Relaxed structures from a DFT study of a Si vacancy near the interface of SiO2 on Si0.75Ge0.25(001) strained to Si

They can include metastable forms and reference structures, such as a clean host or a free molecule. Learned potentials proposed many of the starting structures, and made any amorphous part.

A periodic cell (Ge20H6O69Si112), relaxed in HSE06:
207
Lattice="10.8886 0 0 0 10.8886 0 0.5327 0.1803 30.2467" pbc="T T T"
O 2.835 8.176 0.226
O 8.343 2.684 0.33
Si 4.428 4.127 0.684
Si 1.688 7.074 0.674
Si 3.95 9.297 0.706
Si 1.284 1.262 0.766
Si 7.261 1.544 0.83
Si 7.445 7.375 0.85
Si 9.153 9.097 0.807
Si 9.451 3.764 0.902
Si 2.869 5.422 1.954
Si 8.329 5.517 2.025
Si 0.101 8.171 2.016
Si 2.815 10.897 2.028
Si 5.69 2.762 2.096
Si 5.572 8.192 2.056
Si 0.062 2.602 2.244
Si 8.301 10.829 2.17
Si 4.212 1.394 3.35
Si 1.515 4.081 3.384
Si 7.004 4.152 3.442
Si 4.217 6.775 3.433
Si 9.704 6.792 3.438
Si 1.474 9.51 3.399
Si 6.869 9.527 3.493
Si 9.623 1.269 3.583
Si 2.898 2.763 4.739
Si 8.308 2.764 4.812
Ge 0.135 5.411 4.842
Si 2.786 8.142 4.809
Si 8.326 8.167 4.8
Ge 5.495 10.899 4.819
Ge 5.64 5.455 4.888
Ge 0.14 10.786 4.881
Ge 1.569 1.348 6.143
Ge 6.883 1.455 6.17
Si 9.681 4.021 6.238
Si 4.169 4.116 6.189
Si 4.182 9.459 6.181
Si 9.594 9.503 6.264
Ge 7.146 6.789 6.366
Ge 1.327 6.879 6.365
Si 8.26 0.07 7.517
Si 0.165 2.654 7.531
Si 2.868 10.841 7.543
Si 5.521 2.786 7.558
Si 2.826 5.471 7.574
Si 5.599 8.168 7.565
Si 8.595 5.356 7.849
Si 10.685 8.216 7.901
Si 4.182 1.381 8.856
Si 9.638 1.373 8.916
Si 6.967 4.048 8.912
Si 1.473 4.051 8.856
Si 4.205 6.832 8.914
Si 1.454 9.543 8.901
Si 6.975 9.553 8.862
Ge 10.646 5.372 9.907
Si 8.654 8.226 9.892
Si 2.806 8.185 10.246
Si 8.258 2.686 10.305
Si 2.888 2.768 10.256
Ge 5.622 5.463 10.261
Ge 5.523 10.887 10.255
Ge 11.037 10.925 10.311
Ge 1.308 6.745 11.445
Ge 7.181 6.895 11.461
Si 9.623 4.049 11.629
Si 4.23 4.103 11.645
Si 4.156 9.536 11.64
Si 9.622 9.507 11.585
Ge 1.579 1.408 11.679
Ge 6.847 1.386 11.711
Si 5.651 8.225 12.845
Si 2.819 5.45 12.912
Si 10.921 8.106 12.934
Si 8.218 10.806 12.947
Si 11.052 2.755 12.987
Si 8.342 5.452 13.004
Si 5.505 2.799 13.132
Si 2.877 10.893 13.102
Si 9.618 1.303 14.17
Si 4.273 6.889 14.197
Si 1.554 4.083 14.342
Si 1.425 9.42 14.251
Si 6.97 4.161 14.417
Si 9.635 6.807 14.432
Si 6.877 9.504 14.373
Si 4.174 1.417 14.528
Si 10.889 10.751 15.514
Si 8.367 2.664 15.603
Si 2.843 8.147 15.598
Ge 11.085 5.426 15.743
Ge 5.736 5.753 15.74
Si 8.245 8.194 15.756
Ge 5.58 10.906 15.848
Si 3.004 2.977 15.892
O 1.039 0.849 16.306
Si 10.062 3.626 16.888
Si 4.199 4.609 17.009
Si 1.819 6.579 17.038
Si 3.961 9.592 17.035
Si 9.395 9.753 17.007
Si 7.3 1.179 17.071
Si 0.779 2.013 17.401
O 2.281 2.636 17.376
Ge 6.91 7.169 17.457
O 3.021 5.609 17.582
O 8.374 10.926 17.56
H 3.006 10.514 17.704
H 9.608 4.012 18.235
O 5.046 4.013 18.265
O 1.097 7.24 18.34
O 9.995 8.984 18.325
O 6.812 2.04 18.368
Si 5.327 8.569 18.589
O 11.174 1.293 18.761
Si 6.325 3.425 19.045
O 7.559 4.483 19.123
O 9.585 6.456 19.144
Si 10.636 7.703 19.089
Si 8.014 6.036 19.355
O 5.917 9.869 19.422
O 4.763 7.549 19.754
Si 10.914 1.29 20.351
O 5.825 3.128 20.535
O 11.063 8.187 20.57
O 9.332 1.23 20.743
O 0.671 2.647 20.908
O 7.766 6.325 20.949
Si 5.637 10.434 20.919
O 0.697 10.818 20.936
O 4.646 0.815 20.978
O 3.257 3.002 21.221
Si 4.715 2.37 21.42
Si 4.586 7.694 21.363
Si 10.934 9.466 21.549
O 7.04 10.917 21.529
O 1.598 4.995 21.672
O 3.072 7.276 21.732
Si 8.592 0.263 21.825
Si 1.791 3.375 21.802
O 4.935 9.231 21.755
O 9.351 9.724 21.791
O 5.569 6.729 22.197
Si 7.053 6.133 22.4
Si 2.348 6.105 22.578
O 5.229 2.551 22.945
O 6.986 4.578 22.863
O 0.767 9.176 22.953
O 8.73 0.905 23.292
O 1.553 2.826 23.297
O 3.481 5.275 23.378
O 7.777 6.958 23.595
O 1.363 6.749 23.676
Si 6.207 3.508 23.808
H 1.981 3.241 24.049
Si 0.679 8.125 24.17
O 10.046 7.805 24.53
O 7.212 2.559 24.638
Si 8.089 1.206 24.734
O 5.334 4.332 24.894
Si 3.93 5.116 24.909
Si 8.613 7.245 24.952
O 7.177 10.823 25.199
O 1.4 8.737 25.461
O 2.75 4.219 25.577
O 4.083 6.562 25.591
O 9.32 1.47 25.746
O 8.776 5.857 25.787
O 7.943 8.383 25.901
O 5.433 8.836 26.011
Si 6.877 9.569 26.191
H 2.867 10.647 26.21
O 0.77 2.685 26.421
Si 4.538 7.656 26.692
Si 2.147 9.465 26.694
Si 10.157 2.243 26.884
Si 2.042 3.569 26.877
O 9.374 3.628 27.232
Si 8.994 5.211 27.257
O 3.219 8.38 27.293
O 3.135 2.635 27.607
O 5.327 4.143 27.7
O 6.92 10.193 27.694
O 5.385 6.829 27.809
O 1.064 9.939 27.805
O 1.623 4.77 27.859
O 10.2 6.03 27.994
O 10.331 1.176 28.099
O 5.36 1.444 28.073
O 7.615 5.392 28.074
Si 4.575 2.834 28.307
Si 6.036 5.451 28.369
Si 6.164 0.227 28.79
Si 11.011 10.772 28.824
Si 0.593 5.514 28.85
O 9.918 9.759 29.478
O 1.423 6.684 29.594
O 5.141 10.173 29.621
H 7.675 7.33 29.665
O 7.237 0.928 29.765
O 4.395 3.17 29.882
O 10.915 4.443 29.908
O 5.791 5.369 29.976
O 0.96 0.381 30.108
H 2.4 2.396 30.071

A periodic cell (Ge20H6O69Si112, charge -3, net moment 1 μB), relaxed in HSE06:
207
Lattice="10.8886 0 0 0 10.8886 0 0.5327 0.1803 30.2467" pbc="T T T"
O 2.792 8.241 0.171
O 8.298 2.759 0.278
Si 4.393 4.165 0.715
Si 1.644 7.152 0.668
Si 3.908 9.351 0.701
Si 1.282 1.355 0.796
Si 7.234 1.618 0.834
Si 9.137 9.177 0.843
Si 9.403 3.82 0.911
Si 7.446 7.454 0.87
Si 2.789 5.467 1.907
Si 2.803 0.072 2.026
Si 8.306 5.574 2.031
Si 0.074 8.248 2.033
Si 5.537 8.253 2.022
Si 5.669 2.815 2.115
Si 8.272 0.031 2.178
Si 10.89 2.648 2.243
Si 4.134 6.841 3.341
Si 4.183 1.454 3.368
Si 1.469 4.116 3.374
Si 9.673 6.858 3.439
Si 1.454 9.593 3.4
Si 6.984 4.202 3.456
Si 6.834 9.594 3.46
Si 9.563 1.375 3.626
Si 2.847 2.808 4.746
Ge 5.479 0.067 4.821
Ge 0.099 5.459 4.837
Ge 5.488 5.484 4.779
Si 2.785 8.207 4.755
Si 8.27 8.232 4.753
Si 8.287 2.885 4.9
Ge 0.104 10.88 4.872
Ge 1.481 1.468 6.198
Ge 6.891 1.471 6.207
Si 4.138 4.127 6.204
Ge 6.911 6.861 6.177
Si 4.116 9.549 6.17
Si 9.601 9.532 6.212
Ge 1.396 6.907 6.291
Si 9.594 4.234 6.35
Si 5.52 8.236 7.522
Si 2.818 10.914 7.549
Si 8.257 10.912 7.531
Si 5.519 2.808 7.577
Si 10.966 2.8 7.604
Si 2.811 5.486 7.591
Si 10.769 8.197 7.739
Si 8.29 5.7 7.76
Si 7.146 9.305 8.831
Si 4.22 1.359 8.876
Si 9.624 1.368 8.919
Si 6.944 4.129 8.901
Si 4.21 6.843 8.917
Si 1.454 9.534 8.874
Si 1.421 4.162 8.957
Si 9.026 7.53 9.43
Ge 10.786 5.621 10.237
Ge 5.644 10.773 10.183
Si 2.872 2.749 10.254
Si 8.3 2.76 10.277
Ge 5.597 5.466 10.322
Si 2.829 8.192 10.258
Ge 10.978 10.836 10.307
Si 9.592 9.175 11.361
Ge 7.24 6.894 11.452
Ge 1.564 1.339 11.649
Ge 6.939 1.329 11.648
Si 4.222 9.511 11.629
Si 4.249 4.03 11.661
Si 9.69 4.057 11.682
Ge 1.529 6.725 11.659
Si 5.659 8.134 12.849
Si 8.302 10.631 12.795
Si 10.957 8.081 12.947
Si 11.058 2.672 13.002
Si 2.948 5.369 13.04
Si 8.319 5.397 13.028
Si 5.564 2.711 13.099
Si 2.906 10.853 13.078
Si 9.642 1.151 14.111
Si 4.338 6.84 14.276
Si 1.455 9.386 14.26
Si 6.912 9.457 14.312
Si 1.569 4.009 14.368
Si 7.004 4.07 14.429
Si 9.656 6.756 14.418
Si 4.204 1.375 14.51
Si 10.92 10.685 15.528
Si 8.403 2.541 15.552
Si 2.853 8.091 15.619
Ge 11.098 5.383 15.749
Si 8.27 8.16 15.732
Ge 5.794 5.676 15.782
Ge 5.628 10.857 15.81
Si 3.031 2.925 15.9
O 1.04 0.801 16.343
Si 10.063 3.563 16.851
Si 4.218 4.561 17.024
Si 4 9.556 17.009
Si 9.414 9.694 17.007
Si 7.339 1.116 17.061
Si 1.834 6.526 17.056
Si 0.798 1.991 17.399
O 2.314 2.578 17.402
Ge 6.946 7.134 17.459
O 3.039 5.557 17.613
O 8.398 10.861 17.601
H 3.081 10.489 17.718
H 9.55 3.91 18.191
O 5.037 3.953 18.31
O 9.997 8.913 18.344
O 6.85 2.004 18.359
O 1.123 7.172 18.387
Si 5.35 8.533 18.567
O 11.2 1.3 18.79
Si 6.344 3.376 19.041
Si 10.649 7.64 19.098
O 7.558 4.453 19.168
O 9.613 6.383 19.191
Si 8.023 6.012 19.354
O 5.926 9.829 19.442
O 4.748 7.533 19.749
Si 10.917 1.266 20.359
O 5.86 3.05 20.543
O 11.057 8.143 20.592
O 9.331 1.205 20.747
Si 5.634 10.396 20.924
O 0.686 10.784 20.942
O 4.634 0.771 21.012
O 0.668 2.599 20.984
O 7.774 6.319 20.962
O 3.269 2.977 21.222
Si 4.574 7.669 21.347
Si 4.726 2.334 21.42
Si 10.92 9.432 21.545
O 7.03 10.894 21.549
O 1.603 4.961 21.69
O 3.057 7.26 21.733
Si 8.585 0.242 21.824
Si 1.812 3.343 21.827
O 4.933 9.197 21.772
O 9.338 9.701 21.796
O 5.545 6.69 22.181
Si 7.04 6.128 22.391
Si 2.34 6.09 22.582
O 6.983 4.573 22.865
O 5.219 2.543 22.952
O 0.749 9.163 22.961
O 8.73 0.898 23.287
O 1.618 2.812 23.337
O 3.476 5.28 23.394
O 7.725 6.971 23.6
O 1.338 6.731 23.668
Si 6.199 3.507 23.806
H 2.029 3.262 24.079
Si 0.652 8.104 24.169
O 10.014 7.782 24.508
O 7.214 2.565 24.627
Si 8.1 1.218 24.73
O 5.328 4.332 24.893
Si 3.934 5.135 24.926
Si 8.575 7.253 24.952
O 7.187 10.842 25.204
O 1.362 8.704 25.467
O 2.746 4.262 25.602
O 4.107 6.592 25.578
O 9.342 1.506 25.717
O 8.723 5.865 25.779
O 7.935 8.409 25.899
O 5.429 8.871 26.01
H 2.831 10.636 26.137
Si 6.873 9.6 26.21
O 0.759 2.748 26.426
Si 4.538 7.688 26.694
Si 2.117 9.474 26.677
Si 10.149 2.281 26.882
Si 2.03 3.622 26.91
O 9.336 3.651 27.209
Si 8.964 5.234 27.259
O 3.205 8.403 27.268
O 3.12 2.676 27.62
O 5.295 4.194 27.69
O 6.91 10.233 27.699
O 5.382 6.868 27.807
O 1.042 9.98 27.766
O 1.607 4.828 27.876
O 10.184 6.062 27.946
O 5.356 1.487 28.028
O 10.319 1.208 28.076
O 7.591 5.415 28.075
Si 4.57 2.87 28.314
Si 6.014 5.485 28.392
Si 6.14 0.277 28.798
Si 11.031 10.83 28.829
Si 0.559 5.578 28.862
O 9.948 9.84 29.501
O 1.363 6.778 29.566
O 5.093 10.231 29.591
H 7.684 7.388 29.681
O 7.206 0.992 29.757
O 4.422 3.187 29.882
O 10.863 4.508 29.896
O 1.056 0.488 30.019
O 5.758 5.405 29.981
H 2.379 2.557 30.156

A periodic cell (Ge40H12O138Si225, charge +2), relaxed in HSE06:
415
Lattice="10.8886 10.8886 0 -10.8886 10.8886 0 0.5327 0.1803 30.2467" pbc="T T T"
O -8.056 8.191 0.182
O 2.841 8.183 0.189
O -2.538 2.691 0.293
O -2.552 13.598 0.28
Si 1.691 7.085 0.627
Si -6.933 9.311 0.642
Si 3.957 9.309 0.647
Si -6.455 15.013 0.645
Si 4.429 15.007 0.629
Si 1.678 17.979 0.601
Si -9.594 12.152 0.725
Si 1.297 12.151 0.708
Si -3.406 7.372 0.782
Si -1.716 9.112 0.762
Si -3.622 12.448 0.78
Si 7.266 12.438 0.779
Si -1.431 14.663 0.85
Si -3.416 18.259 0.784
Si -1.725 19.991 0.756
Si -1.423 3.76 0.866
Si 2.867 5.418 1.894
Si 2.843 16.305 1.851
Si -2.548 5.513 1.986
Si -5.282 8.202 1.951
Si 0.114 8.193 1.975
Si 5.602 8.193 1.962
Si -8.049 10.915 1.987
Si 2.834 10.912 1.979
Si -2.555 16.404 1.987
Si 0.109 19.083 1.97
Si 8.312 10.832 2.119
Si -2.571 10.856 2.118
Si 5.692 13.646 2.051
Si -5.191 13.655 2.068
Si 0.08 2.587 2.211
Si 0.072 13.489 2.177
Si 1.53 4.067 3.331
Si -6.657 6.768 3.254
Si 4.257 6.78 3.311
Si -9.404 9.533 3.346
Si 1.489 9.537 3.345
Si -6.664 12.294 3.329
Si 4.223 12.286 3.316
Si 1.532 14.945 3.305
Si -3.879 4.136 3.393
Si -1.174 6.802 3.38
Si -4.013 9.549 3.41
Si 6.863 9.54 3.42
Si -3.87 15.037 3.416
Si -1.17 17.688 3.376
Si -1.25 12.184 3.538
Si 9.62 12.152 3.543
Si -7.979 8.182 4.644
Si -2.578 8.181 4.711
Si 2.885 8.165 4.67
Si 2.889 13.636 4.71
Si -7.986 13.653 4.723
Ge 0.158 16.282 4.739
Ge 5.553 16.332 4.739
Si -2.582 19.053 4.712
Si -2.569 2.753 4.789
Ge 0.159 5.409 4.757
Ge 0.137 10.805 4.832
Ge -5.357 10.919 4.782
Ge 5.516 10.909 4.784
Si -2.563 13.665 4.81
Ge -5.279 16.337 4.811
Ge 0.173 21.697 4.86
Ge -3.935 6.836 6.141
Ge 1.543 6.827 6.135
Si -6.71 9.505 6.134
Si 4.171 9.496 6.134
Ge 1.541 12.254 6.134
Si 4.201 14.965 6.138
Ge 1.572 17.683 6.1
Si -1.217 4.066 6.171
Si -1.269 9.473 6.185
Ge -9.355 12.299 6.167
Ge -3.941 12.298 6.183
Ge 6.92 12.305 6.171
Si -6.673 14.976 6.173
Si -1.177 14.965 6.214
Si -1.33 20.37 6.196
Ge -3.829 17.725 6.264
Si 0.255 19.174 7.386
Si -2.576 5.428 7.517
Si 2.875 5.444 7.545
Si 0.116 8.149 7.527
Si -5.335 8.194 7.522
Si 5.543 8.182 7.533
Si -8.009 10.889 7.514
Si -2.586 10.874 7.544
Si 2.856 10.854 7.532
Si 0.145 13.575 7.541
Si -5.306 13.667 7.546
Si 5.545 13.657 7.548
Si 2.889 16.324 7.542
Si 0.128 2.742 7.558
Si 8.291 10.916 7.557
Si -2.399 16.341 7.694
Si 4.153 12.299 8.847
Si 1.461 14.988 8.849
Si 1.518 4.074 8.895
Si -1.239 6.794 8.875
Si 4.195 6.833 8.913
Si -3.967 9.529 8.888
Si 1.476 9.506 8.878
Si 6.89 9.56 8.862
Si -6.679 12.289 8.877
Si -1.254 12.253 8.909
Si 9.633 12.288 8.914
Si -3.891 14.983 8.928
Si 6.95 14.979 8.888
Si 4.208 17.725 8.895
Si 1.501 20.425 8.909
Ge -0.124 16.392 10.017
Si -2.597 8.156 10.216
Ge 0.115 5.412 10.266
Si 2.832 8.193 10.275
Ge -5.367 10.899 10.262
Ge 0.101 10.851 10.281
Ge 10.997 10.893 10.276
Ge 5.492 10.95 10.288
Si -8.009 13.627 10.266
Si -2.611 13.594 10.306
Si 2.837 13.656 10.267
Si 8.289 13.651 10.294
Ge -5.333 16.313 10.274
Ge 5.574 16.336 10.277
Si 2.845 19.076 10.267
Si 8.131 8.297 10.383
Ge 1.379 17.686 11.548
Si -1.298 9.472 11.634
Si 9.637 9.5 11.649
Si -1.279 14.996 11.625
Si -1.239 4.076 11.694
Ge -3.92 6.834 11.691
Ge 1.502 6.792 11.684
Si -6.739 9.566 11.671
Si 4.136 9.575 11.663
Ge -9.353 12.265 11.68
Ge -4.023 12.282 11.722
Ge 1.511 12.263 11.659
Ge 6.875 12.332 11.704
Si -6.679 14.949 11.689
Si 4.195 14.973 11.66
Ge -3.957 17.67 11.725
Si 0.138 2.725 13.032
Si 0.033 8.112 13.008
Si -5.351 8.238 12.982
Si 5.514 8.263 12.999
Si -2.669 10.809 12.985
Si 8.193 10.834 12.98
Si 0.131 13.649 12.984
Si 2.835 16.325 12.986
Si 0.028 18.989 13.011
Si -2.565 5.432 13.086
Si 2.904 5.423 13.064
Si -8.039 10.898 13.127
Si 2.837 10.913 13.123
Si -2.562 16.305 13.103
Si -5.374 13.668 13.165
Si 5.499 13.696 13.157
Si -1.297 12.213 14.203
Si 9.605 12.18 14.231
Si 1.407 9.445 14.307
Si 4.21 17.78 14.313
Si 1.415 20.32 14.307
Si 1.544 4.048 14.397
Si 4.245 6.881 14.367
Si -4.027 9.521 14.419
Si 6.865 9.526 14.416
Si 1.528 14.952 14.364
Si -1.262 6.804 14.486
Si 4.156 12.313 14.542
Si -3.937 15.019 14.499
Si 6.956 15.032 14.483
Si -1.27 17.693 14.492
Si -6.729 12.303 14.557
Si -0.011 10.786 15.553
Si 10.881 10.753 15.576
Si 2.79 8.167 15.695
Si -2.53 13.538 15.676
Si 8.356 13.539 15.668
Si 2.795 19.045 15.69
Ge 0.188 5.409 15.787
Ge -5.157 5.76 15.801
Ge 5.759 5.755 15.839
Si -2.649 8.21 15.795
Si 8.238 8.215 15.801
Ge 0.188 16.299 15.785
Si 2.999 2.966 15.941
Ge -5.327 10.91 15.893
Ge 5.558 10.923 15.887
Si 2.992 13.87 15.918
O 1.046 0.891 16.291
O 1.043 11.791 16.295
Si -0.83 3.618 16.947
Si -0.837 14.517 16.949
Si 4.189 4.603 17.07
Si 1.793 6.57 17.102
Si -6.947 9.611 17.09
Si 3.947 9.616 17.089
Si -1.496 9.765 17.055
Si 9.394 9.758 17.075
Si -3.61 12.056 17.129
Si 7.283 12.06 17.126
Si 4.185 15.497 17.053
Si 1.794 17.462 17.098
Si 0.785 2.009 17.439
O 2.292 2.623 17.433
Si 0.782 12.914 17.435
O 2.285 13.538 17.412
Ge -3.985 7.185 17.492
Ge 6.918 7.185 17.513
O 3.007 5.605 17.62
O -2.537 10.913 17.611
O 8.351 10.913 17.611
O 3.004 16.494 17.619
H -7.894 10.542 17.756
H 3.011 10.557 17.759
H -1.292 4.001 18.292
O -5.878 14.878 18.327
H -1.283 14.911 18.294
O 5.011 14.873 18.301
O 1.079 7.214 18.407
O -0.89 8.979 18.354
O -4.096 12.924 18.414
O 6.791 12.921 18.414
O 1.075 18.111 18.398
O -0.918 19.853 18.381
Si -5.571 8.578 18.624
Si 5.321 8.582 18.626
O 0.282 1.237 18.762
O 0.288 12.149 18.764
O -3.361 4.487 19.128
Si -0.274 7.695 19.138
Si -4.582 14.308 19.096
Si 6.301 14.309 19.086
O -3.355 15.375 19.136
O -1.327 6.451 19.161
O -1.311 17.321 19.183
Si -0.271 18.575 19.15
Si -2.896 6.034 19.377
O -4.981 9.879 19.446
Si -2.884 16.918 19.391
O 5.916 9.876 19.452
O -6.125 7.546 19.775
O 4.746 7.554 19.769
Si 0.026 1.269 20.358
Si 0.02 12.166 20.357
O 0.139 8.18 20.617
O -5.06 14.011 20.589
O 5.813 14.018 20.576
O 0.157 19.061 20.625
O -1.565 12.108 20.73
O 9.331 12.106 20.74
O 0.677 2.638 20.875
Si -5.261 10.436 20.95
O 0.691 10.811 20.949
O 0.661 13.532 20.892
O -3.145 6.326 20.962
Si 5.634 10.433 20.955
O -10.192 10.806 20.959
O -6.254 11.702 21.008
O 4.639 11.697 21.008
O -3.142 17.214 20.972
O 3.242 13.877 21.243
O -7.635 13.89 21.251
Si -6.312 7.693 21.385
Si 4.566 7.691 21.381
O -3.855 10.918 21.547
Si -6.183 13.253 21.463
Si 4.7 13.252 21.455
O 1.589 4.995 21.643
Si 0.036 9.471 21.584
O 7.038 10.921 21.556
O 1.591 15.883 21.649
Si 0.04 20.353 21.591
O 3.046 7.286 21.735
O 3.057 18.168 21.731
Si 1.775 3.376 21.793
O -5.961 9.228 21.776
O 4.937 9.221 21.78
O -1.542 9.74 21.836
O 9.347 9.73 21.826
Si -2.303 11.166 21.836
Si 8.592 11.159 21.84
Si 1.771 14.263 21.799
O -5.335 6.725 22.219
O 5.536 6.703 22.198
Si -3.851 6.129 22.415
Si -3.865 17.013 22.416
Si 2.326 6.1 22.565
Si 2.338 16.986 22.565
O -3.909 4.572 22.867
O -3.908 15.458 22.875
O 0.779 9.187 22.976
O -5.672 13.429 22.987
O 5.213 13.435 22.978
O 0.77 20.069 22.99
O 1.495 2.841 23.286
O 8.738 11.831 23.291
O -2.167 11.852 23.281
O 1.505 13.729 23.294
O 3.463 5.278 23.367
O 3.478 16.156 23.357
O -3.12 6.958 23.598
O -3.159 17.86 23.6
O 1.328 6.73 23.658
O 1.356 17.619 23.669
Si -4.687 14.398 23.832
Si 6.202 14.399 23.822
H 1.944 3.237 24.036
H 1.95 14.133 24.042
Si 0.676 8.112 24.172
Si 0.668 18.985 24.178
O -0.851 7.82 24.526
O -0.857 18.654 24.501
Si -2.802 12.107 24.733
Si 8.087 12.104 24.733
O -3.686 13.459 24.677
O 7.208 13.456 24.658
Si 3.916 5.125 24.896
Si -2.276 7.245 24.948
O -5.561 15.247 24.898
O 5.334 15.241 24.897
Si 3.924 16.014 24.89
Si -2.294 18.125 24.94
O -3.701 10.817 25.171
O 7.18 10.82 25.172
O 1.412 8.688 25.469
O 1.367 19.567 25.493
O 2.745 4.211 25.554
O 4.054 6.569 25.588
O 2.746 15.111 25.553
O 4.066 17.463 25.571
O -1.566 12.346 25.745
O -2.1 5.852 25.771
O 9.312 12.35 25.757
O -2.15 16.726 25.76
O -2.947 8.374 25.904
O 7.958 8.384 25.898
O -5.454 8.843 25.977
O 5.442 8.831 25.971
H -8.04 10.629 26.121
H 2.861 10.645 26.145
Si -4.009 9.569 26.163
Si 6.883 9.566 26.16
O 0.768 2.682 26.401
O 0.767 13.583 26.401
Si -6.349 7.668 26.663
Si 4.543 7.667 26.67
Si -8.739 9.461 26.665
Si 2.162 9.466 26.665
Si -0.73 2.247 26.875
Si 2.037 3.569 26.853
Si -0.729 13.134 26.868
Si 2.042 14.462 26.85
O -1.508 3.631 27.229
Si -1.895 5.21 27.239
O -1.521 14.512 27.219
Si -1.908 16.091 27.226
O -7.653 8.402 27.282
O 3.246 8.411 27.292
O -7.762 13.528 27.595
O 3.133 13.52 27.576
O -3.966 10.197 27.666
O 6.926 10.188 27.665
O 5.313 15.045 27.665
O -5.58 15.053 27.676
O 1.617 4.777 27.827
O -5.5 6.841 27.781
O 5.399 6.846 27.787
O 1.081 9.955 27.773
O 1.633 15.665 27.838
O 1.095 20.856 27.789
O -0.694 16.924 27.937
O -3.278 5.388 28.049
O -0.701 6.034 27.993
O 5.381 12.346 28.013
O -5.513 12.356 28.012
O -0.542 12.081 28.096
O 10.346 12.083 28.103
O -3.273 16.271 28.066
Si -6.314 13.731 28.27
Si 4.578 13.723 28.258
Si 6.032 16.348 28.33
Si -4.853 16.351 28.341
Si -4.728 11.135 28.738
Si 6.168 11.126 28.738
Si 0.596 5.52 28.82
Si 0.136 10.776 28.79
Si 11.026 10.781 28.799
Si 0.588 16.426 28.794
O -0.962 9.763 29.435
O 9.929 9.759 29.434
O 1.397 17.62 29.526
O 1.425 6.698 29.555
H -3.156 7.314 29.597
O -5.774 10.212 29.565
O 5.128 10.2 29.57
H -3.165 18.196 29.6
O -3.663 11.827 29.733
O 7.24 11.816 29.726
O 4.41 14.036 29.842
O 0.06 4.447 29.897
O -6.473 14.041 29.857
O 0.031 15.371 29.876
O 5.792 16.259 29.941
H 2.392 2.397 30.018
H 2.387 13.285 29.997
O -5.097 16.266 29.952
O 0.971 11.243 30.092
O -9.928 11.25 30.109
